Relaxed crystal structures

Co2TiO4 (Fd-3m), relaxed in r2SCAN:
{"group": "Fd-3m", "origin": 2, "cell": {"a": 8.402}, "sites": [["Co", "16c", 0, 0, 0], ["Ti", "8b", 0.375, 0.375, 0.375], ["O", "32e", 0.2484, 0.2484, 0.2484]]}
